Relaxed structures from a DFT study of Si on Ga's site at the threading edge (a-type) dislocation in GaN (P63mc)

They can include metastable forms and reference structures, such as a clean host or a free molecule. Learned potentials proposed many of the starting structures, and made any amorphous part.

The defect in the dipole's cell (Ga339N340Si, charge +1), relaxed in r2SCAN:
680
Lattice="27.1075 0 -0.0001 1.6682 27.6389 -0.0003 0 0 10.3674" pbc="T T T"
Ga 19.481 0.195 0
Ga 22.839 0.233 0
Ga 16.12 0.285 0
Ga 26.237 0.38 0
Ga 12.716 0.477 0
Ga 2.542 0.55 -0.001
Ga 5.943 0.693 0
Ga 9.313 0.666 0
Ga 1.464 17.226 -0.001
Ga 13.75 17.235 0.005
Ga 4.52 17.377 0.005
Ga 7.631 17.428 0.011
Ga 10.687 17.379 0.011
Ga 18.447 19.748 0.001
Ga 23.861 19.727 -0.001
Ga 26.875 19.939 -0.001
Ga 15.43 19.962 0.001
Ga 2.884 20.086 0
Ga 12.334 20.121 0.011
Ga 6.039 20.186 0.011
Ga 21.132 22.328 0.043
Ga 24.716 22.529 0.003
Ga 17.572 22.563 0.004
Ga 28.109 22.72 -0.001
Ga 14.202 22.766 0.001
Ga 4.319 22.854 0
Ga 7.598 22.889 0.009
Ga 10.907 22.86 0.009
Ga 19.438 25.134 0.006
Ga 22.846 25.11 0.005
Ga 16.013 25.344 0.002
Ga 26.277 25.282 0.002
Ga 2.573 25.459 0
Ga 12.62 25.523 0
Ga 5.948 25.58 -0.001
Ga 9.281 25.613 0.004
Ga 21.159 19.181 0.123
N 9.193 20.17 1.783
N 18.024 8.426 1.946
N 21.159 8.381 1.945
N 24.298 8.431 1.945
N 14.928 8.564 1.945
N 27.404 8.575 1.943
N 3.318 8.802 1.934
N 11.912 8.78 1.938
N 6.134 9.2 1.885
N 9.095 9.179 1.888
N 19.625 11.174 1.937
N 22.694 11.173 1.936
N 16.584 11.307 1.939
N 25.74 11.306 1.937
N 1.626 11.539 1.936
N 13.595 11.533 1.938
N 4.561 11.836 1.921
N 10.666 11.822 1.923
N 7.618 11.948 1.917
N 21.158 13.918 1.925
N 18.142 14.031 1.93
N 24.178 14.021 1.928
N 15.173 14.289 1.939
N 27.15 14.283 1.936
N 3.022 14.528 1.934
N 12.198 14.53 1.935
N 6.074 14.669 1.932
N 9.158 14.665 1.935
N 19.672 16.713 1.913
N 22.643 16.698 1.911
N 16.748 17.038 1.936
N 25.568 17.02 1.934
N 1.458 17.246 1.939
N 13.755 17.258 1.944
N 4.517 17.389 1.943
N 7.618 17.437 1.942
N 10.704 17.394 1.941
N 21.162 19.48 1.916
N 18.414 19.776 1.931
N 23.897 19.753 1.928
N 26.894 19.949 1.938
N 15.415 19.975 1.941
N 2.888 20.087 1.944
N 12.329 20.11 1.947
N 6.036 20.169 1.948
N 19.481 0.17 1.967
N 22.837 0.203 1.966
N 16.122 0.256 1.968
N 26.237 0.343 1.963
N 12.719 0.445 1.967
N 2.541 0.515 1.964
N 9.315 0.641 1.971
N 5.943 0.667 1.97
N 17.839 2.917 1.961
N 21.154 2.889 1.96
N 24.485 2.947 1.96
N 14.496 3.032 1.963
N 0.753 3.083 1.961
N 11.095 3.233 1.968
N 4.171 3.272 1.967
N 7.635 3.445 1.981
N 19.527 5.625 1.955
N 22.788 5.632 1.955
N 16.263 5.697 1.957
N 26.07 5.716 1.956
N 12.961 5.849 1.962
N 2.288 5.878 1.96
N 9.558 6.123 1.973
N 5.704 6.152 1.971
N 21.132 22.314 2.002
N 17.563 22.537 1.968
N 24.723 22.502 1.967
N 14.185 22.744 1.961
N 28.119 22.696 1.957
N 4.332 22.831 1.957
N 7.614 22.884 1.956
N 10.889 22.857 1.957
N 19.439 25.108 1.976
N 22.844 25.083 1.976
N 26.278 25.246 1.966
N 16.011 25.311 1.968
N 2.576 25.423 1.961
N 12.62 25.501 1.964
N 5.948 25.556 1.962
N 9.281 25.591 1.966
Ga 19.49 2.022 2.591
Ga 16.148 2.108 2.591
Ga 22.828 2.052 2.591
Ga 26.199 2.183 2.591
Ga 12.76 2.296 2.593
Ga 2.496 2.359 2.593
Ga 5.927 2.533 2.597
Ga 9.335 2.507 2.597
Ga 21.158 4.732 2.59
Ga 17.879 4.761 2.59
Ga 24.446 4.788 2.589
Ga 0.663 4.92 2.59
Ga 14.578 4.875 2.59
Ga 4.056 5.112 2.594
Ga 11.203 5.077 2.595
Ga 7.643 5.314 2.633
Ga 16.43 7.536 2.592
Ga 19.577 7.464 2.591
Ga 22.743 7.471 2.59
Ga 25.899 7.553 2.591
Ga 1.901 7.701 2.591
Ga 13.331 7.677 2.592
Ga 4.911 7.913 2.59
Ga 10.319 7.89 2.592
Ga 21.159 10.212 2.59
Ga 18.068 10.26 2.591
Ga 24.254 10.264 2.59
Ga 15.02 10.403 2.591
Ga 27.309 10.412 2.589
Ga 3.196 10.64 2.585
Ga 12.03 10.622 2.587
Ga 6.112 10.986 2.585
Ga 9.113 10.971 2.586
Ga 19.623 12.994 2.587
Ga 22.694 12.993 2.586
Ga 16.589 13.137 2.588
Ga 25.734 13.135 2.587
Ga 1.606 13.38 2.586
Ga 13.614 13.375 2.587
Ga 4.579 13.643 2.588
Ga 10.646 13.631 2.591
Ga 7.613 13.742 2.59
Ga 21.155 15.72 2.58
Ga 18.127 15.848 2.583
Ga 24.191 15.836 2.581
Ga 15.188 16.13 2.588
Ga 27.135 16.124 2.585
Ga 3.02 16.352 2.59
Ga 12.2 16.35 2.595
Ga 6.071 16.479 2.595
Ga 9.151 16.473 2.601
Ga 19.709 18.519 2.566
Ga 22.606 18.5 2.564
Ga 16.851 18.883 2.588
Ga 25.462 18.861 2.586
Ga 1.372 19.079 2.588
Ga 13.842 19.089 2.595
Ga 4.472 19.213 2.594
Ga 10.753 19.216 2.57
Ga 7.607 19.259 2.569
Ga 19.221 21.491 2.577
Ga 23.067 21.459 2.578
Ga 26.491 21.749 2.58
Ga 15.809 21.781 2.582
Ga 2.704 21.911 2.586
Ga 12.511 21.937 2.595
Ga 5.978 22 2.597
Ga 9.243 22.013 2.564
Ga 21.139 24.183 2.591
Ga 24.603 24.333 2.589
Ga 17.679 24.373 2.589
Ga 28.021 24.525 2.589
Ga 14.277 24.583 2.59
Ga 4.285 24.669 2.59
Ga 7.617 24.733 2.593
Ga 10.932 24.705 2.593
Ga 22.831 26.946 2.591
Ga 19.458 26.973 2.591
Ga 26.233 27.087 2.591
Ga 16.054 27.159 2.592
Ga 2.535 27.261 2.592
Ga 5.934 27.408 2.591
Ga 9.291 27.448 2.593
Ga 12.651 27.355 2.592
Ga 7.608 8.459 2.715
N 21.159 4.747 4.547
N 17.881 4.775 4.548
N 24.445 4.806 4.547
N 0.657 4.941 4.548
N 16.437 7.532 4.537
N 19.579 7.465 4.538
N 22.741 7.473 4.537
N 25.892 7.552 4.535
N 1.882 7.691 4.53
N 13.349 7.664 4.532
N 4.874 7.887 4.519
N 10.352 7.863 4.522
N 7.606 8.165 4.507
N 18.062 10.249 4.532
N 21.159 10.205 4.531
N 24.259 10.254 4.531
N 15.011 10.386 4.532
N 27.317 10.396 4.53
N 3.206 10.622 4.526
N 12.02 10.603 4.528
N 6.128 10.947 4.503
N 9.098 10.929 4.505
N 19.614 12.979 4.523
N 22.701 12.979 4.523
N 16.569 13.116 4.527
N 25.753 13.115 4.525
N 1.625 13.36 4.528
N 13.594 13.355 4.531
N 4.597 13.624 4.521
N 10.628 13.612 4.524
N 7.614 13.726 4.519
N 21.154 15.696 4.508
N 18.103 15.82 4.514
N 24.212 15.809 4.512
N 15.172 16.11 4.531
N 27.148 16.103 4.528
N 3.035 16.337 4.531
N 12.181 16.339 4.536
N 6.083 16.473 4.534
N 9.146 16.471 4.538
N 22.637 18.443 4.477
N 19.674 18.462 4.481
N 25.455 18.84 4.526
N 16.854 18.861 4.529
N 1.373 19.067 4.536
N 13.835 19.078 4.542
N 4.482 19.211 4.542
N 10.737 19.22 4.513
N 7.624 19.266 4.512
N 2.707 21.922 4.549
N 9.244 22 4.52
N 19.49 2.043 4.555
N 16.145 2.131 4.556
N 22.83 2.076 4.554
N 26.201 2.214 4.553
N 12.756 2.323 4.559
N 2.498 2.39 4.557
N 9.331 2.527 4.568
N 5.929 2.553 4.567
N 14.582 4.892 4.551
N 4.051 5.137 4.558
N 11.206 5.1 4.559
N 7.64 5.325 4.592
N 19.211 21.516 4.565
N 23.069 21.489 4.564
N 15.807 21.789 4.555
N 26.487 21.761 4.553
N 12.504 21.94 4.557
N 5.988 22.006 4.555
N 21.137 24.193 4.574
N 17.674 24.403 4.56
N 24.604 24.367 4.559
N 14.271 24.603 4.556
N 28.024 24.554 4.553
N 4.291 24.689 4.553
N 7.621 24.741 4.556
N 10.929 24.713 4.557
N 19.455 26.994 4.562
N 22.831 26.969 4.562
N 26.237 27.12 4.556
N 16.048 27.188 4.559
N 2.54 27.293 4.555
N 5.938 27.431 4.558
N 12.645 27.376 4.559
N 9.29 27.465 4.559
Ga 19.482 0.195 5.184
Ga 22.839 0.233 5.183
Ga 16.121 0.286 5.184
Ga 26.236 0.381 5.183
Ga 12.719 0.481 5.184
Ga 2.539 0.553 5.183
Ga 5.941 0.695 5.183
Ga 9.315 0.668 5.184
Ga 17.84 2.938 5.181
Ga 21.155 2.91 5.181
Ga 24.485 2.974 5.18
Ga 0.75 3.116 5.18
Ga 14.497 3.059 5.18
Ga 4.169 3.308 5.18
Ga 11.095 3.266 5.181
Ga 7.634 3.458 5.182
Ga 19.53 5.634 5.179
Ga 22.787 5.643 5.178
Ga 16.269 5.705 5.177
Ga 26.065 5.729 5.176
Ga 2.28 5.891 5.171
Ga 12.969 5.858 5.173
Ga 9.557 6.146 5.169
Ga 5.704 6.181 5.168
Ga 18.026 8.418 5.181
Ga 21.159 8.376 5.18
Ga 24.297 8.425 5.18
Ga 14.933 8.547 5.181
Ga 27.399 8.561 5.18
Ga 3.308 8.779 5.178
Ga 11.92 8.754 5.18
Ga 6.162 9.142 5.156
Ga 9.062 9.119 5.158
Ga 19.621 11.159 5.181
Ga 22.698 11.159 5.181
Ga 16.575 11.285 5.181
Ga 25.749 11.287 5.18
Ga 1.635 11.515 5.177
Ga 13.586 11.505 5.179
Ga 4.579 11.804 5.174
Ga 10.646 11.788 5.175
Ga 7.616 11.918 5.173
Ga 21.158 13.895 5.179
Ga 18.128 14.005 5.18
Ga 24.192 13.997 5.179
Ga 15.16 14.261 5.179
Ga 27.164 14.259 5.177
Ga 3.035 14.504 5.18
Ga 12.184 14.5 5.182
Ga 6.077 14.646 5.181
Ga 9.15 14.641 5.181
Ga 19.658 16.667 5.177
Ga 22.658 16.654 5.176
Ga 16.743 17.015 5.179
Ga 25.575 16.999 5.177
Ga 1.461 17.227 5.182
Ga 13.755 17.234 5.184
Ga 4.515 17.374 5.184
Ga 7.613 17.432 5.183
Ga 10.704 17.383 5.184
Ga 18.453 19.749 5.184
Ga 23.86 19.727 5.183
Ga 26.87 19.939 5.184
Ga 15.442 19.963 5.186
Ga 2.872 20.087 5.185
Ga 12.338 20.102 5.183
Ga 6.033 20.168 5.183
Ga 9.195 20.175 5.171
Ga 21.132 22.328 5.227
Ga 24.715 22.529 5.187
Ga 17.573 22.563 5.187
Ga 28.108 22.721 5.182
Ga 14.199 22.766 5.184
Ga 4.321 22.854 5.183
Ga 7.617 22.905 5.18
Ga 10.89 22.875 5.18
Ga 19.439 25.134 5.189
Ga 22.846 25.11 5.189
Ga 16.014 25.344 5.186
Ga 26.276 25.282 5.186
Ga 2.572 25.459 5.184
Ga 12.625 25.531 5.185
Ga 5.944 25.588 5.184
Ga 9.281 25.62 5.184
Ga 21.162 19.18 5.308
N 22.837 0.203 7.15
N 26.237 0.343 7.147
N 2.541 0.515 7.148
N 17.838 2.917 7.145
N 21.154 2.889 7.144
N 24.485 2.947 7.144
N 14.496 3.032 7.147
N 0.753 3.083 7.145
N 19.527 5.625 7.139
N 22.788 5.631 7.138
N 16.263 5.697 7.141
N 26.07 5.716 7.14
N 12.961 5.849 7.146
N 2.288 5.878 7.144
N 18.024 8.426 7.13
N 21.159 8.381 7.129
N 24.298 8.431 7.129
N 14.928 8.564 7.129
N 27.404 8.575 7.127
N 3.318 8.802 7.118
N 11.912 8.78 7.121
N 6.134 9.2 7.069
N 9.095 9.179 7.072
N 19.625 11.174 7.121
N 22.694 11.173 7.12
N 16.584 11.307 7.123
N 25.74 11.306 7.121
N 1.626 11.539 7.12
N 13.595 11.534 7.123
N 4.562 11.836 7.105
N 10.666 11.823 7.107
N 7.618 11.948 7.101
N 21.158 13.917 7.109
N 18.142 14.031 7.114
N 24.178 14.021 7.112
N 15.173 14.289 7.122
N 27.15 14.283 7.12
N 3.022 14.528 7.118
N 12.198 14.531 7.122
N 6.074 14.669 7.119
N 9.158 14.666 7.118
N 19.672 16.712 7.097
N 22.644 16.697 7.094
N 16.749 17.038 7.12
N 25.568 17.02 7.118
N 1.457 17.246 7.123
N 13.757 17.257 7.125
N 4.515 17.388 7.125
N 10.707 17.408 7.136
N 7.616 17.452 7.135
N 21.162 19.479 7.101
N 18.414 19.776 7.115
N 23.898 19.753 7.112
N 26.894 19.949 7.123
N 15.415 19.975 7.127
N 2.888 20.087 7.131
N 12.32 20.104 7.139
N 6.046 20.162 7.14
N 9.193 20.173 7.112
N 14.184 22.743 7.144
N 28.12 22.696 7.141
N 4.332 22.83 7.14
N 7.627 22.88 7.149
N 26.278 25.246 7.149
N 2.577 25.423 7.145
N 5.949 25.556 7.148
N 9.281 25.593 7.148
N 19.481 0.169 7.151
N 16.122 0.255 7.151
N 12.718 0.445 7.151
N 9.315 0.641 7.155
N 5.943 0.668 7.154
N 11.095 3.233 7.152
N 4.171 3.272 7.151
N 7.635 3.445 7.165
N 9.558 6.123 7.157
N 5.705 6.153 7.155
N 21.131 22.314 7.186
N 17.562 22.537 7.152
N 24.724 22.502 7.151
N 10.876 22.852 7.151
N 19.438 25.108 7.16
N 22.844 25.083 7.159
N 16.011 25.31 7.152
N 12.619 25.5 7.151
Ga 22.606 18.5 7.749
Ga 19.49 2.022 7.775
Ga 16.148 2.108 7.775
Ga 22.828 2.052 7.774
Ga 26.199 2.183 7.775
Ga 12.759 2.295 7.777
Ga 2.497 2.358 7.777
Ga 5.927 2.532 7.78
Ga 9.335 2.507 7.781
Ga 21.158 4.732 7.773
Ga 17.879 4.761 7.774
Ga 24.446 4.788 7.773
Ga 0.663 4.92 7.773
Ga 14.577 4.875 7.774
Ga 4.056 5.112 7.778
Ga 11.203 5.077 7.779
Ga 7.643 5.314 7.817
Ga 16.43 7.536 7.775
Ga 19.577 7.464 7.774
Ga 22.743 7.471 7.774
Ga 25.899 7.553 7.774
Ga 1.901 7.701 7.775
Ga 13.331 7.677 7.776
Ga 4.911 7.913 7.774
Ga 10.319 7.891 7.776
Ga 21.159 10.212 7.773
Ga 18.068 10.26 7.775
Ga 24.254 10.264 7.774
Ga 15.02 10.404 7.774
Ga 27.309 10.412 7.773
Ga 3.196 10.641 7.769
Ga 12.03 10.623 7.771
Ga 6.113 10.986 7.768
Ga 9.113 10.971 7.77
Ga 19.623 12.994 7.771
Ga 22.694 12.993 7.77
Ga 16.589 13.137 7.772
Ga 25.734 13.135 7.77
Ga 1.606 13.38 7.769
Ga 13.614 13.376 7.771
Ga 4.579 13.644 7.772
Ga 10.645 13.632 7.773
Ga 7.614 13.743 7.773
Ga 21.155 15.719 7.763
Ga 18.127 15.848 7.766
Ga 24.191 15.836 7.765
Ga 15.188 16.13 7.771
Ga 27.135 16.124 7.769
Ga 3.02 16.352 7.773
Ga 12.199 16.355 7.773
Ga 6.073 16.484 7.773
Ga 9.151 16.477 7.771
Ga 19.708 18.519 7.75
Ga 16.85 18.882 7.771
Ga 25.463 18.861 7.77
Ga 1.373 19.078 7.772
Ga 13.837 19.089 7.772
Ga 4.477 19.213 7.771
Ga 10.733 19.231 7.77
Ga 7.628 19.273 7.771
Ga 19.22 21.491 7.762
Ga 23.068 21.459 7.762
Ga 26.491 21.749 7.764
Ga 15.807 21.781 7.765
Ga 2.706 21.911 7.769
Ga 12.507 21.936 7.766
Ga 5.981 21.999 7.767
Ga 9.242 21.986 7.768
Ga 21.139 24.183 7.775
Ga 24.603 24.333 7.773
Ga 17.679 24.373 7.773
Ga 28.021 24.525 7.773
Ga 14.275 24.582 7.773
Ga 4.286 24.668 7.773
Ga 7.621 24.729 7.771
Ga 10.928 24.7 7.771
Ga 22.831 26.946 7.775
Ga 19.458 26.973 7.775
Ga 26.233 27.087 7.775
Ga 16.054 27.159 7.775
Ga 2.536 27.261 7.775
Ga 5.935 27.407 7.775
Ga 9.291 27.447 7.775
Ga 12.65 27.353 7.775
Ga 7.608 8.459 7.898
N 19.49 2.042 9.739
N 16.145 2.13 9.74
N 22.83 2.076 9.738
N 26.201 2.213 9.736
N 12.754 2.32 9.743
N 2.5 2.387 9.741
N 21.159 4.747 9.731
N 17.881 4.775 9.732
N 24.445 4.806 9.731
N 0.658 4.941 9.732
N 14.581 4.891 9.734
N 4.052 5.136 9.742
N 11.206 5.099 9.743
N 16.436 7.532 9.721
N 19.579 7.466 9.722
N 22.741 7.473 9.721
N 25.892 7.552 9.719
N 1.882 7.691 9.714
N 13.349 7.665 9.716
N 4.875 7.888 9.703
N 10.352 7.864 9.706
N 7.606 8.166 9.691
N 18.061 10.249 9.716
N 21.159 10.205 9.715
N 24.259 10.254 9.715
N 15.01 10.387 9.715
N 27.318 10.396 9.714
N 3.207 10.625 9.71
N 12.019 10.604 9.712
N 6.128 10.948 9.686
N 9.098 10.931 9.689
N 19.613 12.98 9.707
N 22.701 12.979 9.707
N 16.568 13.117 9.71
N 25.753 13.115 9.709
N 1.627 13.361 9.712
N 13.591 13.361 9.715
N 4.601 13.631 9.705
N 10.628 13.615 9.707
N 7.614 13.73 9.702
N 21.153 15.696 9.692
N 18.101 15.821 9.698
N 24.212 15.809 9.696
N 15.166 16.112 9.715
N 27.151 16.104 9.712
N 3.041 16.34 9.715
N 12.17 16.36 9.716
N 6.097 16.496 9.714
N 9.146 16.472 9.711
N 22.636 18.444 9.662
N 19.67 18.463 9.665
N 25.458 18.841 9.711
N 16.844 18.86 9.714
N 1.382 19.067 9.72
N 13.805 19.079 9.722
N 4.511 19.212 9.723
N 19.208 21.515 9.749
N 23.07 21.489 9.748
N 15.803 21.787 9.738
N 26.489 21.761 9.736
N 2.709 21.92 9.733
N 12.504 21.939 9.73
N 5.986 22.005 9.728
N 17.673 24.402 9.744
N 24.605 24.366 9.743
N 14.268 24.601 9.74
N 28.025 24.553 9.737
N 4.293 24.687 9.737
N 7.634 24.714 9.737
N 10.915 24.687 9.738
N 19.455 26.993 9.746
N 22.831 26.968 9.745
N 26.237 27.12 9.74
N 16.046 27.187 9.742
N 2.541 27.292 9.739
N 5.943 27.422 9.742
N 12.64 27.368 9.743
N 9.29 27.457 9.743
N 9.33 2.524 9.752
N 5.93 2.55 9.751
N 7.64 5.324 9.776
N 7.745 19.337 9.775
N 10.619 19.294 9.774
N 9.238 21.847 9.781
N 21.137 24.193 9.757
Ga 6.162 9.143 10.34
Ga 9.062 9.12 10.342
Ga 17.84 2.938 10.365
Ga 21.155 2.91 10.365
Ga 24.486 2.974 10.364
Ga 0.752 3.115 10.364
Ga 14.496 3.058 10.364
Ga 4.17 3.307 10.364
Ga 11.094 3.265 10.364
Ga 7.634 3.458 10.366
Ga 19.53 5.634 10.363
Ga 22.787 5.643 10.362
Ga 16.268 5.705 10.361
Ga 26.065 5.729 10.36
Ga 2.28 5.891 10.355
Ga 12.968 5.858 10.356
Ga 9.557 6.146 10.353
Ga 5.704 6.181 10.352
Ga 18.026 8.418 10.365
Ga 21.159 8.376 10.364
Ga 24.297 8.424 10.364
Ga 14.933 8.548 10.365
Ga 27.399 8.561 10.364
Ga 3.309 8.78 10.362
Ga 11.92 8.755 10.364
Ga 19.621 11.159 10.365
Ga 22.698 11.159 10.364
Ga 16.575 11.286 10.365
Ga 25.75 11.287 10.364
Ga 1.635 11.515 10.361
Ga 13.585 11.508 10.363
Ga 4.58 11.808 10.357
Ga 10.646 11.79 10.359
Ga 7.616 11.921 10.357
Ga 21.158 13.895 10.363
Ga 18.127 14.005 10.364
Ga 24.192 13.997 10.363
Ga 15.158 14.262 10.363
Ga 27.165 14.259 10.361
Ga 3.037 14.505 10.364
Ga 12.181 14.507 10.365
Ga 9.15 14.641 10.366
Ga 6.081 14.656 10.363
Ga 19.657 16.667 10.361
Ga 22.658 16.654 10.36
Ga 16.74 17.014 10.363
Ga 25.576 16.999 10.361
Si 9.197 20.169 10.366
